Relaxed structures: Fm-3m Ag(110) on P43212 Cu2S(101)

4 cells of Ag(110) on 1 of Cu2S(101), with [001] along [010]; the film is strained by +2.2% and −2.8% in the plane and +1.0% along its normal. The learned potential PET-MAD placed the film on the substrate, for up to three pairs of terminations. DFT then relaxed up to 6 Å on each side of the interface, with the rest of the substrate held and the rest of the film rigid, and the same atoms of each slab alone.

The interface (Ag32Cu48S24), relaxed in r2SCAN+rVV10:
104
Lattice="3.9683 0 0 0 11.8035 0 0 0 46.08" pbc="T T F"
S 2.312 8.39 6.545
Cu 0.335 9.281 6.934
S 0.281 11.798 7.532
Cu 2.308 10.469 7.719
Cu 2.368 1.155 7.845
Cu 3.381 7.188 7.986
S 1.907 3.257 8.318
Cu 3.878 4.151 8.81
Cu 1.49 8.325 9.082
Cu 0.446 1.541 9.382
Cu 0.301 10.56 9.471
S 0.519 6.276 9.587
Cu 2.539 5.673 10.44
Cu 2.267 3.015 10.54
S 2.293 9.864 10.539
Cu 3.635 7.995 10.942
Cu 1.633 0.177 11.239
S 3.648 1.327 11.484
S 1.974 4.513 12.309
Cu 0.005 5.604 12.623
Cu 1.332 9.548 12.623
Cu 0.652 2.766 12.938
S 0.01 7.798 13.243
Cu 3.963 11.735 13.263
Cu 1.979 7.152 14.177
S 1.994 11.089 14.196
Cu 2.636 4.317 14.502
Cu 1.99 1.479 14.817
Cu 3.316 9.338 14.816
S 3.958 2.57 15.131
S 1.974 5.847 16.046
Cu 0.005 6.938 16.36
Cu 1.332 10.882 16.36
Cu 0.652 4.1 16.675
Cu 3.963 1.265 17
S 0.01 9.132 16.981
S 1.994 0.62 17.934
Cu 1.979 8.486 17.914
Cu 2.636 5.651 18.239
Cu 1.99 2.813 18.554
Cu 3.316 10.672 18.554
S 3.958 3.904 18.868
S 1.974 7.182 19.784
Cu 1.332 0.413 20.098
Cu 0.005 8.272 20.097
Cu 0.652 5.434 20.412
Cu 3.963 2.599 20.737
S 0.01 10.466 20.718
S 1.994 1.954 21.671
Cu 1.979 9.82 21.651
Cu 2.636 6.985 21.977
Cu 3.316 0.203 22.291
Cu 1.99 4.147 22.292
S 3.958 5.238 22.605
S 1.757 8.474 23.466
Cu 3.719 9.675 23.609
Cu 1.282 2.067 23.85
Cu 0.352 6.752 24.241
S 0.233 11.8 24.387
Cu 3.708 4.06 24.569
Cu 2.213 11.018 25.364
Cu 3.166 1.705 25.466
Cu 2.678 8.347 25.54
S 1.766 3.507 25.623
Cu 2.187 5.714 26.017
S 0.142 6.755 26.464
S 2.085 9.679 27.287
Cu 0.113 10.729 27.295
S 3.923 1.232 27.56
Cu 1.916 2.118 28.081
Cu 1.764 7.401 28.074
Cu 1.817 4.669 28.285
Ag 3.769 6.094 29.39
Ag 3.764 8.986 29.444
Ag 3.829 3.25 29.471
Ag 3.764 0.058 29.727
Ag 1.787 7.519 30.836
Ag 1.81 1.687 30.908
Ag 1.819 4.622 30.902
Ag 1.783 10.426 31.003
Ag 3.793 3.128 32.385
Ag 3.789 6.06 32.37
Ag 3.78 8.979 32.378
Ag 3.781 0.147 32.456
Ag 1.803 1.637 33.84
Ag 1.805 4.587 33.836
Ag 1.803 7.527 33.823
Ag 1.8 10.461 33.88
Ag 3.785 0.15 35.316
Ag 3.785 3.101 35.316
Ag 3.785 6.052 35.316
Ag 3.785 9.003 35.316
Ag 1.799 1.629 36.757
Ag 1.799 4.579 36.757
Ag 1.799 7.53 36.757
Ag 1.799 10.481 36.757
Ag 3.782 0.15 38.256
Ag 3.782 3.1 38.256
Ag 3.782 6.051 38.256
Ag 3.782 9.002 38.256
Ag 1.796 1.624 39.603
Ag 1.796 4.575 39.603
Ag 1.796 7.526 39.603
Ag 1.796 10.477 39.603

The strained slab of Fm-3m Ag(110) alone (Ag32), relaxed in r2SCAN+rVV10:
32
Lattice="3.9683 0 0 0 11.8035 0 0 0 23.04" pbc="T T F"
Ag 3.796 0.147 6.5
Ag 3.796 3.098 6.5
Ag 3.796 6.049 6.5
Ag 3.796 9 6.5
Ag 1.813 1.623 7.851
Ag 1.813 4.573 7.851
Ag 1.813 7.524 7.851
Ag 1.813 10.475 7.851
Ag 3.798 0.147 9.351
Ag 3.798 3.098 9.351
Ag 3.798 6.049 9.351
Ag 3.798 9 9.351
Ag 1.815 1.621 10.791
Ag 1.815 4.572 10.791
Ag 1.815 7.523 10.791
Ag 1.815 10.474 10.791
Ag 3.8 0.145 12.253
Ag 3.8 3.096 12.253
Ag 3.8 6.046 12.253
Ag 3.8 8.997 12.253
Ag 1.814 1.623 13.694
Ag 1.814 4.574 13.694
Ag 1.814 7.525 13.694
Ag 1.814 10.476 13.694
Ag 3.797 0.144 15.193
Ag 3.797 3.095 15.193
Ag 3.797 6.046 15.193
Ag 3.797 8.997 15.193
Ag 1.811 1.619 16.54
Ag 1.811 4.57 16.54
Ag 1.811 7.521 16.54
Ag 1.811 10.472 16.54
